Relaxed structures: Fd-3m Fe3O4(100) on Fm-3m CrN(100)

1 cell of Fe3O4(100) on 2 of CrN(100), with [01-1] along [01-1]; the film is strained by +1.4% and −2.1% in the plane and +0.4% along its normal. The learned potential PET-MAD placed the film on the substrate, for up to three pairs of terminations. DFT then relaxed up to 6 Å on each side of the interface, with the rest of the substrate held and the rest of the film rigid, and the same atoms of each slab alone.

The interface (44 Cr, 18 Fe, 44 N and 24 O atoms), relaxed in r2SCAN+rVV10:
130
Lattice="0 5.7655 0 -5.9706 0 0 0 0 48" pbc="T T F"
N -4.478 0.397 6.906
N -1.493 0.397 6.906
Cr -2.985 1.839 6.906
Cr 0 1.839 6.906
N -4.478 3.28 6.906
N -1.493 3.28 6.906
Cr -2.985 4.721 6.906
Cr 0 4.721 6.906
Cr -4.478 0.502 8.979
Cr -1.493 0.502 8.979
N -2.985 1.943 8.979
N 0 1.943 8.979
Cr -4.478 3.385 8.979
Cr -1.493 3.385 8.979
N -2.985 4.826 8.979
N 0 4.826 8.979
N -4.478 0.606 11.051
N -1.493 0.606 11.051
Cr -2.985 2.048 11.051
Cr 0 2.048 11.051
N -4.478 3.489 11.051
N -1.493 3.489 11.051
Cr -2.985 4.93 11.051
Cr 0 4.93 11.051
Cr -4.478 0.711 13.123
Cr -1.493 0.711 13.123
N -2.985 2.152 13.123
N 0 2.152 13.123
Cr -4.478 3.593 13.123
Cr -1.493 3.593 13.123
N -2.985 5.035 13.123
N 0 5.035 13.123
N -4.478 0.815 15.196
N -1.493 0.815 15.196
Cr -2.985 2.256 15.196
Cr 0 2.256 15.196
N -4.478 3.698 15.196
N -1.493 3.698 15.196
Cr -2.985 5.139 15.196
Cr 0 5.139 15.196
Cr -4.478 0.919 17.268
Cr -1.493 0.919 17.268
N -2.985 2.361 17.268
N 0 2.361 17.268
Cr -4.478 3.802 17.268
Cr -1.493 3.802 17.268
N -2.985 5.244 17.268
N 0 5.244 17.268
N -4.478 1.024 19.34
N -1.493 1.024 19.34
Cr -2.985 2.465 19.34
Cr 0 2.465 19.34
N -4.478 3.906 19.34
N -1.493 3.906 19.34
Cr -2.985 5.348 19.34
Cr 0 5.348 19.34
Cr -4.478 1.128 21.413
Cr -1.493 1.128 21.413
N -2.985 2.57 21.413
N 0 2.57 21.413
Cr -4.478 4.011 21.413
Cr -1.493 4.011 21.413
N -2.985 5.452 21.413
N 0 5.452 21.413
N -4.478 1.231 23.449
N -4.478 4.114 23.45
N -1.493 1.23 23.481
Cr -5.969 2.667 23.487
Cr -2.987 2.667 23.487
N -1.493 4.114 23.474
Cr -5.97 5.55 23.487
Cr -2.986 5.55 23.487
Cr -4.478 1.331 25.546
Cr -4.478 4.218 25.547
Cr -1.493 1.333 25.565
N -2.983 2.78 25.551
N -0.002 2.78 25.551
Cr -1.493 4.225 25.555
N -5.97 5.663 25.556
N -2.986 5.663 25.556
N -4.478 1.455 27.532
N -4.478 4.318 27.535
Cr -5.908 0.003 27.64
Cr -3.047 0.003 27.641
N -1.493 1.448 27.604
Cr -5.931 2.892 27.614
Cr -3.025 2.892 27.614
N -1.493 4.317 27.612
Fe -1.492 1.442 29.627
O -2.907 2.874 29.644
O -0.078 2.874 29.644
Fe -1.492 4.299 29.636
O -2.866 5.753 29.66
O -0.121 5.753 29.66
Fe -4.478 2.868 30.64
O -1.493 1.362 31.701
O -1.493 4.39 31.709
Fe -5.962 5.761 31.68
Fe -2.991 5.761 31.678
O -4.478 1.365 31.771
O -4.478 4.375 31.77
Fe -1.493 2.873 32.797
Fe -4.478 1.435 33.834
O -5.914 2.871 33.844
O -3.042 2.871 33.844
Fe -4.479 4.32 33.792
O -5.918 5.752 33.779
O -3.039 5.752 33.778
Fe -1.494 5.716 34.852
O -4.479 1.446 35.858
O -1.494 1.446 35.937
Fe -2.986 2.833 35.897
Fe -0.001 2.833 35.897
O -4.479 4.22 35.858
O -1.494 4.22 35.937
Fe -4.479 5.716 36.943
O -2.93 2.833 37.949
O -0.057 2.833 37.949
Fe -1.494 1.392 37.989
Fe -1.494 4.275 37.989
O -2.93 5.716 38.028
O -0.057 5.716 38.028
Fe -4.479 2.833 39.034
O -1.494 1.337 40.04
O -1.494 4.329 40.04
O -4.479 1.337 40.119
O -4.479 4.329 40.119
Fe -2.986 5.716 40.08
Fe -0.001 5.716 40.08
Fe -1.494 2.833 41.126

The strained slab of Fd-3m Fe3O4(100) alone (18 Fe and 24 O atoms), relaxed in r2SCAN+rVV10:
42
Lattice="0 5.7655 0 -5.9706 0 0 0 0 25.6" pbc="T T F"
O -2.832 2.841 7.092
O -0.145 2.841 7.089
Fe -1.489 1.425 7.199
Fe -1.488 4.258 7.194
O -2.78 5.724 7.18
O -0.195 5.724 7.175
Fe -4.474 2.844 7.943
Fe -5.936 5.72 9.096
Fe -3.013 5.72 9.098
O -1.49 1.332 9.212
O -4.474 1.358 9.199
O -4.474 4.327 9.2
O -1.49 4.349 9.21
Fe -1.489 2.841 10.283
Fe -4.475 1.399 11.224
O -5.913 5.729 11.216
O -3.036 5.729 11.216
O -5.902 2.844 11.312
O -3.048 2.844 11.312
Fe -4.475 4.289 11.252
Fe -1.489 5.756 12.297
O -4.474 1.486 13.303
Fe -5.967 2.873 13.343
Fe -2.982 2.873 13.343
O -4.474 4.26 13.303
O -1.489 1.486 13.382
O -1.489 4.26 13.382
Fe -4.474 5.756 14.388
Fe -1.489 1.432 15.434
O -2.925 2.873 15.394
O -0.053 2.873 15.394
Fe -1.489 4.315 15.434
O -2.925 5.756 15.473
O -0.053 5.756 15.473
Fe -4.474 2.873 16.479
O -1.489 1.377 17.485
O -1.489 4.369 17.485
Fe -5.967 5.756 17.525
Fe -2.982 5.756 17.525
O -4.474 1.377 17.564
O -4.474 4.369 17.564
Fe -1.489 2.873 18.571
